Relaxed structures from a DFT study of a Si dangling bond (backed by three N) near the interface of Si3N4 on the polar faces of Al0.25Ga0.75N

They can include metastable forms and reference structures, such as a clean host or a free molecule. Learned potentials proposed many of the starting structures, and made any amorphous part.

A reaction's end (Al20Ga55H22N146OSi50, net moment 1 μB), relaxed in r2SCAN:
294
Lattice="11.4786 0 0 -0.4415 11.4701 0 -0.3003 -0.2072 23.7841" pbc="T T T"
H 7.253 10.332 0.017
N 10.193 1.203 0.472
N 0.021 6.64 0.541
N 9.183 4.408 0.673
N 6.986 1.985 0.784
N 3.829 2.726 0.821
N 0.741 3.515 0.84
N 6.087 5.052 0.754
N 2.119 8.912 0.84
N 10.556 9.691 0.814
N 4.298 11.096 0.771
N 1.632 0.43 0.944
N 8.29 7.383 0.912
N 5.25 8.123 0.927
N 7.465 10.44 1
Ga 8.733 2.509 1.225
N 2.987 5.79 1.166
Al 4.761 6.321 1.284
Ga 10.109 7.871 1.32
Al 9.24 10.98 1.304
Ga 6.532 0.291 1.423
Ga 3.361 0.898 1.426
Al 0.384 1.674 1.352
Ga 5.702 3.229 1.351
Ga 10.934 4.872 1.397
Ga 7.82 5.573 1.407
Ga 1.677 7.129 1.429
Al 0.825 10.207 1.408
Ga 2.528 3.984 1.499
Ga 6.992 8.655 1.55
Ga 3.896 9.365 1.508
N 8.786 2.522 3.243
N 9.221 10.945 3.226
N 0.351 1.763 3.269
N 5.655 3.332 3.33
N 10.959 4.852 3.31
N 7.817 5.557 3.345
N 4.792 6.345 3.306
N 10.095 7.85 3.284
N 0.852 10.084 3.318
N 6.52 0.214 3.37
N 3.484 0.966 3.375
N 2.567 4.064 3.417
N 1.722 7.124 3.385
N 3.881 9.339 3.427
N 6.943 8.624 3.455
Ga 1.679 0.456 3.916
Ga 10.086 1.249 3.937
Ga 6.99 2.029 3.913
Ga 9.184 4.295 3.939
Al 6.067 5.077 3.926
Al 3.047 5.842 3.932
Ga 10.536 9.657 3.925
Ga 3.917 2.757 3.985
Ga 0.783 3.522 3.977
Ga -0.059 6.612 3.999
Ga 8.321 7.345 3.966
Al 5.202 8.08 3.988
Al 2.13 8.879 4.006
Ga 7.448 10.444 3.968
Ga 4.339 11.158 4.035
N 6.095 5.056 5.827
N 2.992 5.852 5.846
N 1.689 0.466 5.888
N 10.092 1.234 5.89
N 6.981 1.968 5.89
N 3.89 2.758 5.923
N 0.769 3.55 5.922
N 9.246 4.307 5.892
N -0.037 6.564 5.942
N 8.331 7.365 5.904
N 5.183 8.133 5.875
N 2.156 8.858 5.899
N 10.53 9.658 5.877
N 7.417 10.464 5.919
N 4.363 11.138 5.984
Al 6.543 0.224 6.526
Ga 8.754 2.506 6.505
Ga 5.668 3.273 6.52
Ga 2.565 4.057 6.522
Al 10.973 4.807 6.522
Ga 7.862 5.563 6.483
Ga 4.773 6.327 6.511
Al 1.715 7.102 6.495
Ga 10.104 7.881 6.531
Ga 6.969 8.648 6.493
Al 3.891 9.371 6.518
Ga 9.205 10.922 6.54
Ga 3.448 0.971 6.562
Ga 0.378 1.741 6.558
Ga 0.823 10.153 6.551
N 6.534 0.221 8.43
N 8.755 2.506 8.447
N 10.988 4.794 8.416
N 7.821 5.556 8.421
N 1.723 7.099 8.38
N 6.941 8.629 8.439
N 3.92 9.332 8.407
N 3.419 1.006 8.523
N 0.415 1.703 8.527
N 5.628 3.29 8.481
N 2.608 4.011 8.48
N 4.825 6.319 8.469
N 10.103 7.914 8.471
N 0.843 10.195 8.521
N 9.21 10.918 8.491
Ga 9.194 4.315 9.025
Al 6.105 5.036 9.046
Ga -0.043 6.606 9.027
Ga 8.31 7.362 9.01
Al 5.22 8.094 9.026
Ga 10.083 1.239 9.108
Ga 6.978 2.003 9.086
Al 3.897 2.761 9.099
Ga 0.838 3.52 9.132
Ga 3.019 5.818 9.088
Ga 2.153 8.861 9.112
Ga 7.425 10.411 9.079
Ga 4.308 11.138 9.061
Al 1.716 0.457 9.169
Ga 10.556 9.696 9.191
N 9.193 4.314 10.947
N 6.128 5.003 10.939
N -0.017 6.643 10.947
N 8.343 7.381 10.918
N 5.211 8.089 10.912
N 3.903 2.767 10.998
N 2.965 5.843 11.034
N 7.431 10.411 11.04
N 4.262 11.05 11.001
N 1.687 0.455 11.093
N 10.068 1.297 11.051
N 7.038 1.983 11.057
N 0.818 3.496 11.13
N 2.18 8.807 11.078
N 10.558 9.755 11.208
Ga 10.966 4.867 11.525
Ga 6.465 0.168 11.584
Al 8.785 2.58 11.577
Ga 5.67 3.231 11.629
Ga 7.86 5.621 11.582
Ga 4.784 6.274 11.554
Ga 10.098 7.9 11.602
Ga 6.984 8.596 11.561
Al 3.929 9.269 11.607
Ga 3.476 0.97 11.708
Al 0.351 1.708 11.653
Al 1.67 7.071 11.675
Ga 2.604 4.059 11.782
Ga 9.13 11.026 11.755
Ga 0.944 10.117 11.87
H 0.227 1.508 13.23
H 3.726 1.126 13.285
N 6.097 0.005 13.414
N 8.945 2.943 13.383
N 5.009 6.11 13.449
N 6.983 8.279 13.447
N 10.795 5.198 13.451
N 8.076 5.767 13.497
N 1.396 7.148 13.546
N 9.995 7.814 13.494
N 4.061 8.692 13.555
N 5.579 3.141 13.721
N 2.955 4.276 13.654
N 9.027 -0.007 13.797
N 1.578 9.828 13.812
H 6.551 3.391 13.937
H -0.014 4.531 13.869
Si 9.15 4.563 13.935
Si 8.398 7.412 14.006
Si 5.492 7.617 14.042
H 4.262 9.626 13.951
Si -0.211 6.838 14.117
Si 4.559 4.656 14.207
H 0.449 2.648 14.293
Si 2.386 8.339 14.316
H 9.326 10.967 14.349
Si 5.607 1.338 14.443
Si 6.96 11.178 14.477
Si 8.843 1.718 14.563
N 0.556 3.388 15
N 7.264 1.38 15.138
Si 2.178 3.897 15.118
Si 0.899 10.6 15.107
N 1.528 0.802 15.374
N 10.673 10.642 15.529
N 9.208 4.316 15.603
N 3.374 2.737 15.703
N 8.468 7.849 15.714
N 4.659 0.456 15.761
N 10.1 1.832 15.767
N 5.692 7.649 15.754
N 6.591 10.169 15.778
N 4.715 4.836 15.938
N -0.378 6.786 15.869
Si 10.623 3.454 16.027
N 2.81 8.036 16.005
Si -0.097 0.802 16.135
Si 3.026 1.176 16.139
H 9.043 5.106 16.213
N 1.958 5.248 16.248
Si 7.04 8.583 16.294
Si 4.375 7.921 16.75
N 1.288 10.015 16.746
Si 4.548 3.344 16.829
Si 9.807 7.574 16.753
Si 5.272 10.856 16.769
H 6.434 2.061 16.908
Si 0.508 5.747 17.005
Si 3.453 5.392 17.054
Si -0.363 10.189 17.148
Si 2.513 9.16 17.449
N 4.247 9.571 17.378
N 11.086 4.203 17.469
N 5.702 2.357 17.56
H 6.813 6.027 17.701
N 2.596 1.354 17.786
N 10.306 8.907 17.794
N -0.138 0.307 17.858
N 9.403 6.422 17.945
N 6.855 0.112 18.021
N 4.06 6.697 17.958
N 7.088 8.765 18.004
N 3.514 4.004 18.055
H 2.03 0.622 18.189
N 0.615 6.737 18.445
H 8.771 2.13 18.489
Si 7.931 5.97 18.658
Si 7.377 10.356 18.732
Si 2.695 2.731 18.794
Si 10.078 3.877 18.907
Si 5.91 1.266 18.99
N 9.659 2.195 18.981
N 8.375 4.406 19.181
Si 10.573 6.502 19.226
N 2.113 8.845 19.188
Si 10.372 0.673 19.276
N 8.986 10.663 19.358
Si 10.118 9.287 19.498
Si 6.515 8.122 19.571
Si 4.291 6.276 19.688
N 4.981 -0.083 19.801
N 1.323 3.027 19.83
Si 1.611 7.267 19.794
N 10.946 4.968 19.943
N 3.848 2.293 19.962
N 5.425 4.932 20.101
N 2.57 5.861 20.147
N 7.518 6.865 20.095
N 4.904 7.927 20.119
N 6.414 2.452 20.196
N 9.918 7.761 20.176
N 6.651 9.752 20.173
Si 7.2 3.968 20.339
N 2.152 0.318 20.36
Si 1.728 10.061 20.434
Si 1.142 4.652 20.47
N -0.018 9.884 20.451
Si 3.787 0.737 20.64
Si 4.934 3.361 20.617
Si 4.792 9.726 20.656
Si 1.138 1.592 20.907
N 10.999 0.928 20.994
H -0.379 10.696 20.968
Si 8.703 7.37 21.325
N 0.719 7.372 21.429
H 0.179 8.237 21.385
N 3.143 9.867 21.533
Si 7.276 10.098 21.769
N 8.378 0.291 22.005
N 7.41 4.198 22.016
N 0.817 4.842 22.208
N 9.556 6.026 22.218
N 8.237 8.761 22.17
H 7.572 0.846 22.319
N 4.074 0.932 22.323
N 4.536 3.615 22.258
N 5.541 10.147 22.262
Si 9.82 1.259 22.365
N 1.676 2.291 22.396
N 10.154 3.032 22.381
H 6.275 6.265 22.409
Si -0.169 6.245 22.494
H 3.308 5.72 22.626
Si 8.958 4.382 22.669
Si 5.595 4.989 22.758
Si 4.056 10.823 22.802
Si 3.441 2.411 22.878
Si 0.382 3.343 22.894
O 4.134 6.051 23.003
H 1.896 8.675 23.602
H 10.193 9.459 23.574
H 7.915 7.329 23.685
H 4.975 7.988 23.691

A reaction's end (Al20Ga55H22N146OSi50, net moment 1 μB), relaxed in HSE06:
294
Lattice="11.4786 0 0 -0.4415 11.4701 0 -0.3003 -0.2072 23.7841" pbc="T T T"
H 7.311 10.3 0.019
N 10.204 1.204 0.472
N 0.046 6.634 0.528
N 9.181 4.409 0.672
N 6.995 1.979 0.799
N 3.833 2.711 0.831
N 0.762 3.528 0.83
N 6.09 5.032 0.766
N 10.57 9.684 0.831
N 4.309 11.07 0.767
N 3.101 5.814 0.94
N 8.316 7.374 0.92
N 2.125 8.903 0.87
N 1.641 0.416 0.959
N 5.263 8.043 0.971
N 7.48 10.421 1.005
Ga 8.747 2.499 1.24
Ga 10.146 7.86 1.332
Al 9.257 10.973 1.319
Ga 6.544 0.27 1.417
Ga 3.369 0.889 1.436
Al 0.411 1.682 1.353
Ga 5.69 3.19 1.392
Ga 10.956 4.873 1.389
Ga 7.838 5.576 1.437
Ga 1.782 7.054 1.395
Al 0.84 10.195 1.437
Ga 2.585 4.096 1.455
Al 4.771 6.272 1.474
Ga 3.913 9.326 1.508
Ga 6.999 8.632 1.552
N 8.795 2.516 3.25
N 9.231 10.939 3.237
N 0.362 1.759 3.27
N 10.967 4.848 3.304
N 10.108 7.841 3.294
N 0.863 10.078 3.34
N 6.53 0.203 3.367
N 3.497 0.955 3.383
N 5.664 3.319 3.354
N 2.58 4.06 3.4
N 7.828 5.547 3.363
N 4.821 6.32 3.389
N 1.738 7.11 3.379
N 3.899 9.324 3.433
N 6.957 8.613 3.462
Ga 1.69 0.45 3.918
Ga 10.102 1.244 3.939
Ga 7.001 2.011 3.923
Ga 9.205 4.287 3.947
Al 3.043 5.826 3.939
Ga 10.547 9.648 3.934
Ga 3.907 2.755 3.986
Ga 0.806 3.523 3.962
Al 6.092 5.051 3.975
Ga -0.033 6.607 3.995
Ga 8.335 7.34 3.979
Al 5.22 8.078 4.015
Al 2.142 8.856 4.004
Ga 7.457 10.435 3.971
Ga 4.349 11.145 4.038
N 1.696 0.461 5.891
N 10.1 1.227 5.892
N 6.99 1.957 5.897
N 3.896 2.75 5.928
N 0.777 3.544 5.917
N 9.255 4.299 5.898
N 6.11 5.04 5.86
N 2.999 5.841 5.858
N -0.03 6.558 5.943
N 8.338 7.358 5.915
N 5.195 8.127 5.895
N 2.165 8.85 5.903
N 10.536 9.65 5.884
N 7.425 10.456 5.923
N 4.371 11.13 5.987
Al 6.55 0.213 6.532
Ga 8.763 2.498 6.509
Ga 5.67 3.256 6.531
Ga 2.57 4.048 6.525
Al 10.985 4.8 6.522
Ga 7.876 5.556 6.497
Ga 4.778 6.318 6.516
Al 1.722 7.093 6.495
Ga 10.114 7.873 6.535
Ga 6.978 8.643 6.503
Al 3.897 9.363 6.523
Ga 0.833 10.147 6.548
Ga 9.213 10.917 6.543
Ga 3.455 0.964 6.563
Ga 0.387 1.738 6.555
N 6.538 0.215 8.435
N 10.992 4.788 8.417
N 7.828 5.551 8.432
N 1.726 7.094 8.383
N 6.946 8.625 8.447
N 3.923 9.327 8.413
N 3.424 1 8.525
N 0.418 1.699 8.525
N 8.758 2.5 8.451
N 5.632 3.282 8.489
N 2.612 4.006 8.483
N 4.828 6.313 8.475
N 10.106 7.909 8.475
N 0.847 10.19 8.52
N 9.212 10.913 8.494
Ga 9.199 4.308 9.026
Al 6.107 5.031 9.05
Ga -0.039 6.601 9.024
Ga 8.313 7.358 9.014
Al 5.223 8.088 9.027
Ga 10.088 1.234 9.106
Ga 6.981 1.998 9.089
Al 3.898 2.756 9.103
Ga 0.844 3.514 9.13
Ga 3.022 5.813 9.09
Ga 2.155 8.856 9.108
Ga 7.428 10.407 9.083
Ga 4.311 11.132 9.062
Al 1.718 0.453 9.166
Ga 10.56 9.693 9.189
N 9.194 4.311 10.949
N 6.127 4.999 10.943
N -0.019 6.639 10.947
N 8.34 7.379 10.921
N 5.209 8.083 10.914
N 10.067 1.294 11.049
N 3.902 2.764 11.002
N 2.963 5.84 11.036
N 7.429 10.409 11.046
N 4.264 11.045 11.002
N 1.686 0.451 11.088
N 7.037 1.98 11.059
N 0.819 3.495 11.126
N 2.176 8.805 11.075
N 10.556 9.754 11.207
Ga 10.967 4.863 11.523
Ga 6.464 0.167 11.587
Al 0.352 1.707 11.644
Al 8.785 2.577 11.573
Ga 5.668 3.228 11.627
Ga 7.86 5.618 11.577
Ga 4.782 6.27 11.556
Ga 10.095 7.898 11.597
Ga 6.98 8.594 11.561
Al 3.925 9.263 11.599
Ga 3.475 0.965 11.702
Al 1.667 7.07 11.673
Ga 2.603 4.057 11.781
Ga 9.13 11.026 11.751
Ga 0.941 10.115 11.863
H 0.235 1.507 13.222
H 3.711 1.122 13.285
N 6.093 0.026 13.419
N 8.941 2.944 13.378
N 10.792 5.197 13.448
N 6.971 8.273 13.447
N 8.073 5.766 13.49
N 5.006 6.102 13.453
N 1.384 7.155 13.545
N 9.982 7.811 13.488
N 4.051 8.685 13.552
N 5.567 3.14 13.731
N 2.944 4.282 13.658
N 9.017 0.005 13.802
N 1.569 9.831 13.811
H 6.537 3.395 13.946
H -0.021 4.534 13.873
Si 9.149 4.564 13.923
H 4.256 9.618 13.944
Si 8.387 7.408 13.999
Si 5.481 7.612 14.04
Si -0.225 6.838 14.107
Si 4.544 4.654 14.215
H 0.45 2.652 14.301
Si 2.376 8.344 14.311
Si 5.606 1.355 14.448
H 9.314 10.983 14.355
Si 6.952 11.197 14.482
Si 8.839 1.727 14.562
N 0.552 3.391 15.007
N 7.26 1.392 15.145
Si 2.171 3.909 15.125
Si 0.895 10.606 15.104
N 1.527 0.807 15.376
N 10.671 10.657 15.524
N 9.198 4.314 15.59
N 3.366 2.746 15.703
N 8.456 7.858 15.703
N 4.658 0.478 15.763
N 10.098 1.838 15.761
N 5.683 7.657 15.751
N 6.581 10.184 15.778
N 4.692 4.841 15.947
N -0.401 6.786 15.856
Si 10.611 3.459 16.018
N 2.803 8.044 16.003
Si -0.096 0.812 16.129
Si 3.024 1.185 16.139
H 9.034 5.104 16.198
N 1.938 5.252 16.26
Si 7.029 8.596 16.28
Si 9.794 7.584 16.739
Si 4.368 7.928 16.748
N 1.276 10.021 16.74
Si 4.529 3.349 16.835
Si 5.264 10.87 16.767
H 6.408 2.055 16.914
Si 0.475 5.751 16.994
Si 3.432 5.397 17.065
Si -0.374 10.202 17.142
Si 2.505 9.164 17.432
N 4.235 9.582 17.366
N 11.056 4.216 17.46
N 5.686 2.363 17.569
H 6.784 6.057 17.698
N 2.594 1.357 17.786
N 10.285 8.92 17.778
N -0.145 0.319 17.853
N 9.379 6.434 17.931
N 6.839 0.127 18.023
N 4.049 6.706 17.957
N 7.088 8.783 17.993
N 3.499 4.003 18.059
H 2.027 0.624 18.183
N 0.566 6.762 18.414
H 8.742 2.14 18.518
Si 7.911 5.997 18.645
Si 7.37 10.373 18.719
Si 2.669 2.734 18.792
Si 10.051 3.894 18.896
Si 5.9 1.286 18.997
N 9.645 2.212 18.975
N 8.344 4.432 19.186
Si 10.543 6.515 19.213
N 2.099 8.843 19.168
Si 10.366 0.69 19.27
N 8.977 10.681 19.346
Si 6.504 8.141 19.55
Si 10.102 9.301 19.479
Si 4.26 6.303 19.696
Si 1.575 7.261 19.744
N 4.973 -0.058 19.803
N 1.288 3.028 19.814
N 10.92 4.984 19.922
N 3.8 2.308 19.988
N 5.414 4.929 20.062
N 2.519 5.844 20.052
N 7.49 6.872 20.094
N 4.893 7.965 20.07
N 6.381 2.491 20.211
N 9.89 7.778 20.163
N 6.647 9.768 20.16
Si 7.109 4.047 20.293
N 2.141 0.316 20.357
Si 1.116 4.661 20.444
N -0.028 9.891 20.427
Si 1.715 10.06 20.411
Si 3.77 0.744 20.648
Si 4.885 3.379 20.616
Si 4.794 9.751 20.633
Si 1.129 1.6 20.9
H -0.385 10.703 20.944
N 10.991 0.935 20.993
Si 8.684 7.38 21.314
H 0.155 8.229 21.342
N 0.698 7.368 21.388
N 3.135 9.858 21.516
Si 7.264 10.099 21.76
N 8.379 0.282 22.019
N 7.374 4.285 22.024
H 3.205 7.743 22.097
N 0.779 4.835 22.169
N 9.544 6.031 22.207
N 8.203 8.751 22.17
N 5.533 10.159 22.239
H 7.576 0.829 22.347
N 4.061 0.928 22.328
N 4.511 3.633 22.277
Si 9.819 1.255 22.374
N 1.671 2.297 22.389
N 10.127 3.033 22.381
O 3.723 6.99 22.411
Si -0.172 6.241 22.482
Si 8.972 4.398 22.681
Si 5.781 4.761 22.776
Si 4.054 10.818 22.8
Si 3.422 2.402 22.894
Si 0.378 3.353 22.889
H 3.129 6.398 22.908
H 1.877 8.703 23.635
H 10.226 9.462 23.593
H 7.951 7.327 23.695
H 4.915 7.803 23.73

A reaction's end (Al20Ga55H22N146OSi50, net moment 1 μB), relaxed in HSE06:
294
Lattice="11.4786 0 0 -0.4415 11.4701 0 -0.3003 -0.2072 23.7841" pbc="T T T"
H 7.275 10.33 0.019
N 10.195 1.203 0.471
N 0.02 6.641 0.535
N 9.185 4.408 0.671
N 6.989 1.983 0.807
N 3.83 2.726 0.818
N 0.743 3.515 0.837
N 6.093 5.047 0.755
N 2.117 8.915 0.849
N 10.557 9.691 0.825
N 4.3 11.092 0.764
N 8.292 7.383 0.914
N 5.25 8.122 0.933
N 1.634 0.429 0.959
N 7.469 10.437 1.004
Ga 8.737 2.509 1.228
N 2.983 5.791 1.179
Al 4.766 6.317 1.28
Ga 10.108 7.871 1.325
Al 9.242 10.981 1.313
Ga 6.535 0.286 1.424
Ga 3.367 0.898 1.425
Al 0.385 1.673 1.355
Ga 5.703 3.229 1.353
Ga 10.935 4.871 1.391
Ga 7.822 5.573 1.407
Ga 1.669 7.135 1.433
Al 0.824 10.209 1.423
Ga 2.527 3.975 1.502
Ga 3.896 9.364 1.511
Ga 6.993 8.652 1.554
N 8.789 2.522 3.246
N 9.221 10.944 3.233
N 0.352 1.764 3.272
N 5.655 3.331 3.333
N 10.959 4.852 3.306
N 7.819 5.555 3.346
N 4.791 6.342 3.306
N 10.096 7.848 3.288
N 0.853 10.083 3.328
N 6.52 0.211 3.373
N 3.488 0.966 3.375
N 2.567 4.063 3.418
N 1.72 7.121 3.386
N 3.882 9.339 3.429
N 6.944 8.622 3.458
Ga 1.683 0.457 3.915
Ga 10.088 1.249 3.939
Ga 6.991 2.027 3.91
Ga 9.185 4.295 3.94
Al 6.067 5.076 3.927
Al 3.047 5.841 3.936
Ga 10.536 9.654 3.93
Ga 3.918 2.758 3.987
Ga 0.782 3.525 3.977
Ga -0.059 6.609 4.003
Ga 8.32 7.342 3.97
Al 5.202 8.078 3.989
Al 2.132 8.875 4.01
Ga 7.446 10.443 3.971
Ga 4.341 11.157 4.038
N 6.096 5.054 5.829
N 2.993 5.849 5.849
N 1.69 0.466 5.888
N 10.093 1.232 5.891
N 6.982 1.966 5.89
N 3.89 2.756 5.925
N 0.769 3.549 5.923
N 9.246 4.306 5.893
N -0.038 6.563 5.944
N 8.331 7.364 5.907
N 5.184 8.13 5.877
N 2.156 8.856 5.902
N 10.53 9.655 5.881
N 7.417 10.461 5.921
N 4.363 11.136 5.986
Al 6.544 0.222 6.528
Ga 8.755 2.504 6.505
Ga 5.667 3.271 6.52
Ga 2.565 4.054 6.523
Al 10.973 4.805 6.525
Ga 7.862 5.561 6.484
Ga 4.773 6.326 6.51
Al 1.715 7.098 6.496
Ga 10.104 7.879 6.534
Ga 6.968 8.647 6.495
Al 3.893 9.367 6.519
Ga 0.824 10.152 6.55
Ga 9.205 10.921 6.542
Ga 3.449 0.97 6.563
Ga 0.379 1.739 6.557
N 6.535 0.219 8.431
N 8.755 2.503 8.448
N 10.987 4.792 8.418
N 7.822 5.554 8.422
N 1.723 7.096 8.382
N 6.942 8.627 8.441
N 3.921 9.329 8.408
N 3.42 1.003 8.523
N 0.414 1.702 8.525
N 5.629 3.288 8.48
N 2.608 4.01 8.479
N 4.824 6.317 8.468
N 10.102 7.912 8.473
N 0.843 10.192 8.519
N 9.209 10.915 8.493
Ga 9.193 4.311 9.024
Al 6.104 5.034 9.047
Ga -0.043 6.604 9.026
Ga 8.308 7.359 9.012
Al 5.221 8.091 9.026
Ga 10.084 1.237 9.106
Ga 6.978 2.002 9.085
Al 3.897 2.76 9.099
Ga 0.84 3.517 9.13
Ga 3.02 5.816 9.089
Ga 2.153 8.859 9.108
Ga 7.424 10.409 9.08
Ga 4.309 11.134 9.06
Al 1.715 0.455 9.166
Ga 10.556 9.694 9.192
N 9.194 4.312 10.948
N 6.127 4.999 10.94
N -0.019 6.64 10.948
N 8.342 7.378 10.92
N 5.211 8.084 10.913
N 10.067 1.294 11.048
N 3.902 2.765 10.997
N 2.964 5.841 11.034
N 7.43 10.409 11.044
N 4.265 11.045 11
N 1.685 0.45 11.087
N 7.037 1.981 11.056
N 0.819 3.496 11.124
N 2.178 8.805 11.075
N 10.556 9.752 11.209
Ga 10.967 4.863 11.524
Ga 6.465 0.167 11.587
Al 0.352 1.707 11.644
Al 8.786 2.578 11.574
Ga 5.668 3.227 11.626
Ga 7.86 5.617 11.581
Ga 4.783 6.27 11.556
Ga 10.096 7.897 11.603
Ga 6.983 8.593 11.563
Al 3.927 9.263 11.601
Ga 3.475 0.965 11.701
Al 1.668 7.07 11.675
Ga 2.604 4.057 11.78
Ga 9.13 11.026 11.753
Ga 0.943 10.115 11.866
H 0.237 1.505 13.222
H 3.707 1.118 13.281
N 6.101 0.022 13.419
N 8.947 2.941 13.38
N 6.98 8.268 13.449
N 10.799 5.193 13.451
N 8.08 5.76 13.495
N 5.012 6.099 13.45
N 1.39 7.151 13.546
N 9.99 7.805 13.494
N 4.058 8.682 13.553
N 5.575 3.134 13.728
N 2.952 4.277 13.656
N 9.027 0 13.803
N 1.576 9.826 13.812
H 6.545 3.389 13.941
H -0.015 4.528 13.874
Si 9.156 4.559 13.93
H 4.262 9.614 13.946
Si 8.395 7.402 14.007
Si 5.489 7.608 14.041
Si -0.215 6.833 14.115
Si 4.552 4.649 14.212
H 0.458 2.647 14.306
Si 2.384 8.34 14.314
H 9.324 10.977 14.355
Si 5.616 1.349 14.453
Si 6.961 11.19 14.483
Si 8.85 1.722 14.565
N 0.561 3.388 15.007
N 7.27 1.385 15.146
Si 2.18 3.904 15.124
Si 0.904 10.6 15.108
N 1.534 0.802 15.378
N 10.68 10.648 15.528
N 9.213 4.311 15.596
N 3.375 2.743 15.703
N 8.465 7.845 15.713
N 4.664 0.469 15.761
N 10.11 1.835 15.763
N 5.69 7.65 15.751
N 6.59 10.173 15.777
N 4.705 4.838 15.942
N -0.384 6.782 15.867
Si 10.626 3.456 16.026
N 2.811 8.038 16.005
Si -0.088 0.804 16.134
Si 3.031 1.182 16.141
H 9.043 5.096 16.208
N 1.953 5.249 16.256
Si 7.037 8.586 16.287
Si 4.376 7.926 16.747
N 1.288 10.015 16.744
Si 4.541 3.346 16.833
Si 9.806 7.572 16.751
Si 5.273 10.861 16.768
H 6.42 2.052 16.908
Si 0.497 5.747 17.006
Si 3.447 5.396 17.057
Si -0.362 10.192 17.146
Si 2.514 9.158 17.442
N 4.244 9.574 17.367
N 11.079 4.21 17.468
N 5.691 2.352 17.558
H 6.814 6.037 17.705
N 2.595 1.363 17.784
N 10.304 8.907 17.787
N -0.136 0.308 17.856
N 9.406 6.422 17.946
N 6.844 0.116 18.02
N 4.058 6.702 17.957
N 7.084 8.771 18
N 3.516 4.01 18.062
H 2.029 0.632 18.186
N 0.612 6.74 18.442
H 8.764 2.141 18.524
Si 7.935 5.976 18.659
Si 7.372 10.362 18.725
Si 2.699 2.732 18.799
Si 10.078 3.887 18.906
Si 5.897 1.274 18.99
N 9.67 2.204 18.979
N 8.376 4.414 19.186
Si 10.574 6.508 19.228
N 2.116 8.844 19.18
Si 10.377 0.677 19.273
N 8.985 10.669 19.346
Si 10.115 9.292 19.487
Si 6.514 8.126 19.565
Si 4.292 6.28 19.683
N 4.983 -0.08 19.8
N 1.329 3.034 19.832
Si 1.61 7.267 19.785
N 10.95 4.974 19.942
N 3.854 2.287 19.961
N 5.428 4.935 20.106
N 2.57 5.865 20.142
N 7.517 6.87 20.093
N 4.906 7.933 20.111
N 6.412 2.464 20.188
N 9.913 7.769 20.174
N 6.652 9.755 20.168
Si 7.189 3.987 20.339
N 2.151 0.321 20.353
N -0.015 9.888 20.433
Si 1.73 10.064 20.419
Si 1.144 4.66 20.469
Si 3.786 0.73 20.642
Si 4.935 3.359 20.617
Si 4.794 9.733 20.648
Si 1.141 1.598 20.904
N 11.004 0.93 20.993
H -0.374 10.699 20.95
Si 8.698 7.372 21.321
N 0.708 7.366 21.41
H 0.162 8.226 21.355
N 3.148 9.882 21.518
Si 7.278 10.096 21.763
N 8.387 0.285 22.009
N 7.408 4.2 22.016
N 0.815 4.842 22.206
N 9.553 6.026 22.212
N 8.229 8.757 22.169
H 7.579 0.846 22.297
N 4.071 0.933 22.323
N 4.537 3.614 22.256
N 5.543 10.15 22.252
Si 9.826 1.256 22.367
N 1.678 2.294 22.395
N 10.154 3.029 22.384
H 6.271 6.261 22.403
Si -0.176 6.241 22.483
H 3.317 5.715 22.638
Si 8.956 4.381 22.667
Si 5.6 4.985 22.757
Si 4.06 10.825 22.795
Si 3.442 2.412 22.873
Si 0.38 3.342 22.891
O 4.137 6.037 23.024
H 1.885 8.686 23.613
H 10.199 9.465 23.587
H 7.921 7.332 23.689
H 4.974 7.98 23.699
